Relaxed surfaces of CdMg4S5 (I4/m)

Miller indices refer to the conventional cell with roughly a = 8.3 Å, c = 5.3 Å. A slab's termination, or an adsorbate's site, needn't be the most stable one. Unless it was free, the lattice is the bulk crystal's, which may come from another functional.

A (310) slab (4 Cd, 16 Mg and 20 S atoms), relaxed in r2SCAN:
40
Lattice="5.2582 0 0 2.6291 13.1613 0 0 0 22.4192" pbc="T T F"
S 2.629 13.147 7.107
S 2.629 2.559 7.235
S 5.258 5.264 7.176
S 2.629 7.967 7.182
Cd 2.629 5.266 7.304
S 5.258 10.546 7.256
Mg 5.258 2.612 7.422
Mg 5.258 7.931 7.387
Mg 2.629 10.55 7.435
Mg 5.258 13.13 7.414
Cd 5.258 0.004 9.79
Mg 2.629 2.652 9.835
Mg 5.258 5.289 9.828
Mg 2.629 7.87 9.807
S 5.258 2.707 9.919
S 5.258 7.879 9.869
S 2.629 10.458 9.947
Mg 5.258 10.509 9.851
S 5.258 13.159 9.94
S 2.629 5.279 9.968
S 2.629 2.617 12.451
S 5.258 5.19 12.5
S 2.629 7.899 12.479
S 5.258 10.601 12.472
Mg 2.629 0.027 12.613
S 5.258 0.017 12.55
Mg 5.258 2.608 12.591
Mg 2.629 5.245 12.584
Cd 5.258 7.893 12.63
Mg 2.629 10.549 12.568
Mg 5.258 5.285 14.997
Mg 2.629 7.928 15.005
Mg 5.258 10.508 14.984
Mg 2.629 13.127 15.032
Cd 2.629 2.631 15.115
S 5.258 2.633 15.244
S 2.629 5.338 15.184
S 2.629 10.512 15.164
S 5.258 13.092 15.237
S 5.258 7.911 15.313

A (001) slab (4 Cd, 16 Mg and 20 S atoms), relaxed in r2SCAN:
40
Lattice="8.324 0 0 0 8.324 0 0 0 22.2672" pbc="T T F"
S 5.778 0.864 7.134
S 0.864 2.546 7.134
S 4.162 4.162 7.07
S 7.46 5.778 7.134
S 2.546 7.46 7.134
Cd 0 0 7.228
Mg 3.307 1.668 7.345
Mg 6.656 3.307 7.345
Mg 1.668 5.017 7.345
Mg 5.017 6.656 7.345
Cd 4.162 4.162 9.721
Mg 5.835 0.851 9.759
Mg 0.851 2.489 9.759
Mg 7.473 5.835 9.759
Mg 2.489 7.473 9.759
S 0 0 9.859
S 3.295 1.602 9.855
S 6.722 3.295 9.855
S 1.602 5.029 9.855
S 5.029 6.722 9.855
S 5.764 0.867 12.413
S 0.867 2.56 12.413
S 4.162 4.162 12.409
S 7.457 5.764 12.413
S 2.56 7.457 12.413
Cd 0 0 12.546
Mg 3.311 1.673 12.509
Mg 6.651 3.311 12.509
Mg 1.673 5.013 12.509
Mg 5.013 6.651 12.509
Mg 5.83 0.855 14.922
Mg 0.855 2.494 14.922
Mg 7.469 5.83 14.922
Mg 2.494 7.469 14.922
Cd 4.162 4.162 15.039
S 3.298 1.616 15.133
S 6.708 3.298 15.133
S 1.616 5.026 15.133
S 5.026 6.708 15.133
S 0 0 15.197

A (100) slab (6 Cd, 24 Mg and 30 S atoms), relaxed in r2SCAN:
60
Lattice="5.2582 0 0 0 16.6479 0 0 0 26.8659" pbc="T T F"
S 2.629 16.37 7.13
Cd 0 16.381 7.3
S 0 5.668 7.97
S 0 13.963 8.117
Mg 2.629 5.556 8.242
Mg 2.629 14.105 8.225
S 2.629 3.208 8.769
S 2.629 11.607 8.772
Mg 0 3.414 9.011
Mg 0 11.649 9.073
Mg 2.629 0.777 9.518
S 0 0.886 9.658
S 0 9.247 9.68
Mg 2.629 9.335 9.857
Mg 0 6.739 10.281
S 2.629 6.815 10.355
Mg 0 14.956 10.525
S 2.629 15.052 10.564
Cd 2.629 4.089 11.306
S 0 4.17 11.392
Cd 2.629 12.477 11.362
S 0 12.506 11.455
S 2.629 1.578 12.199
Mg 0 1.659 12.242
Mg 0 9.927 12.156
S 2.629 9.94 12.274
S 0 7.438 12.875
Mg 2.629 7.441 12.956
S 0 15.792 12.992
Mg 2.629 15.78 13.04
Mg 0 5.03 13.826
S 2.629 5.018 13.874
Mg 0 13.369 13.91
S 2.629 13.372 13.991
Mg 2.629 2.503 14.624
S 0 10.87 14.592
S 0 2.584 14.667
Mg 2.629 10.883 14.71
S 2.629 8.303 15.411
Cd 0 8.333 15.504
S 2.629 16.64 15.473
Cd 0 0.073 15.56
S 0 5.758 16.302
Mg 2.629 5.854 16.341
S 0 13.995 16.51
Mg 2.629 14.07 16.585
Mg 0 11.475 17.009
S 2.629 3.276 17.208
S 2.629 11.563 17.186
Mg 0 3.385 17.347
Mg 2.629 9.16 17.793
Mg 2.629 0.748 17.855
S 0 0.954 18.097
S 0 9.203 18.094
Mg 0 6.705 18.64
Mg 0 15.254 18.624
S 2.629 6.847 18.748
S 2.629 15.142 18.896
Cd 2.629 4.429 19.566
S 0 4.439 19.736
